Relaxed surfaces of Pr3InN (Pm-3m)

Miller indices refer to the conventional cell with roughly a = 5.1 Å. A slab's termination, or an adsorbate's site, needn't be the most stable one. Unless it was free, the lattice is the bulk crystal's, which may come from another functional.

A (100) slab (3 In, 3 N and 9 Pr atoms), relaxed in r2SCAN with the first 5 atoms held:
15
Lattice="5.0808 0 0 0 5.0808 0 0 0 28.2621" pbc="T T F"
In 0 0 12.861
Pr 2.54 2.54 12.861
Pr 2.54 0 15.401
Pr 0 2.54 15.401
N 2.54 2.54 15.401
Pr 2.54 2.54 7.831
In 0 0 8.131
N 2.54 2.54 10.197
Pr 2.54 0 10.327
Pr 0 2.54 10.327
Pr 2.54 2.54 17.932
In 0 0 18.004
N 2.54 2.54 20.401
Pr 2.54 0 20.557
Pr 0 2.54 20.557

A (110) slab (4 In, 4 N and 12 Pr atoms), relaxed in r2SCAN:
20
Lattice="5.0808 0 0 0 7.1854 0 0 0 29.9308" pbc="T T F"
Pr 2.54 2.027 8.152
N 2.54 0.232 9.541
Pr 0 7.054 9.535
In 0 3.398 9.789
Pr 2.54 5.201 11.153
Pr 2.54 1.634 11.625
In 0 7.151 13.134
Pr 0 3.641 13.222
N 2.54 3.627 13.163
Pr 2.54 5.554 14.803
Pr 2.54 1.961 15.128
Pr 0 0.048 16.709
N 2.54 0.035 16.768
In 0 3.558 16.796
Pr 2.54 5.226 18.306
Pr 2.54 1.609 18.778
In 0 6.991 20.142
Pr 0 3.461 20.396
N 2.54 3.825 20.39
Pr 2.54 5.62 21.779

A (210) slab (12 In, 12 N and 36 Pr atoms), relaxed in r2SCAN:
60
Lattice="10.1617 0 0 0 11.3611 0 0 0 29.1933" pbc="T T F"
Pr 2.52 1.091 8.031
In 10.116 6.823 8.207
Pr 9.941 10.169 8.754
Pr 5.276 10.389 8.868
Pr 7.742 4.372 9.003
Pr 2.455 4.623 9.01
N 2.564 10.452 8.963
N 7.616 10.162 9.189
Pr 2.523 8.08 9.866
Pr 7.563 7.913 10.031
In 4.979 2.276 10.108
In 0.116 2.29 10.159
N 7.608 5.52 11.017
Pr 7.696 0.189 11.133
N 2.545 5.689 11.071
Pr 5.073 5.614 11.217
Pr 10.16 5.716 11.258
Pr 2.507 11.334 11.308
In 5.093 9.122 12.245
In 10.16 9.099 12.274
Pr 2.536 3.406 12.389
Pr 7.637 3.418 12.453
Pr 7.614 6.81 13.414
Pr 2.554 6.908 13.353
Pr 5.09 1.136 13.512
N 7.627 1.147 13.51
N 2.547 1.159 13.532
Pr 0.008 1.151 13.594
Pr 7.635 10.196 14.503
In 0.003 4.541 14.634
In 5.084 4.548 14.559
Pr 2.555 10.254 14.69
Pr 5.089 7.938 15.599
N 2.546 7.942 15.684
N 7.628 7.93 15.662
Pr 0.009 7.953 15.681
Pr 7.634 2.18 15.84
Pr 2.533 2.279 15.779
Pr 2.557 5.671 16.74
Pr 7.616 5.683 16.804
In 0.012 11.328 16.948
In 5.079 11.351 16.919
Pr 5.08 3.373 17.936
Pr 7.588 9.116 17.885
Pr 10.153 3.475 17.976
N 7.625 3.4 18.123
Pr 2.616 8.9 18.061
N 2.527 3.569 18.177
In 5.197 6.798 19.034
In 10.06 6.813 19.085
Pr 2.482 1.176 19.163
Pr 7.604 1.009 19.327
N 2.535 10.288 20.005
Pr 7.535 4.466 20.183
Pr 2.661 4.716 20.19
N 7.645 9.998 20.23
Pr 0.195 10.061 20.325
Pr 4.86 10.281 20.44
In 5.035 2.266 20.987
Pr 7.601 7.998 21.163

A (211) slab (6 In, 6 N and 18 Pr atoms), relaxed in r2SCAN:
30
Lattice="7.1854 0 0 0 8.8003 0 0 0 28.0055" pbc="T T F"
Pr 5.783 8.626 7.911
Pr 3.385 2.758 8.938
In 7.028 2.757 9.036
N 7.078 7.295 9.031
Pr 1.945 6.101 9.464
Pr 5.554 5.615 9.902
N 3.48 4.315 10.675
In 3.724 8.735 10.871
Pr 0.123 8.789 10.999
Pr 1.576 3.15 11.911
Pr 5.219 2.773 12.046
Pr 3.518 5.898 12.857
N 7.183 1.513 13.04
In 7.116 5.859 12.967
Pr 1.951 0.142 13.925
Pr 5.543 8.658 14.081
In 3.523 2.941 15.038
N 3.59 7.287 14.966
Pr 7.111 2.902 15.149
Pr 1.626 6.027 15.96
Pr 5.169 5.65 16.095
Pr 3.715 0.011 17.007
In 0.132 0.066 17.134
N 7.073 4.486 17.33
Pr 1.961 3.185 18.104
Pr 5.537 2.699 18.542
N 3.485 1.505 18.975
In 3.436 6.043 18.97
Pr 6.977 6.042 19.067
Pr 2.19 0.174 20.094
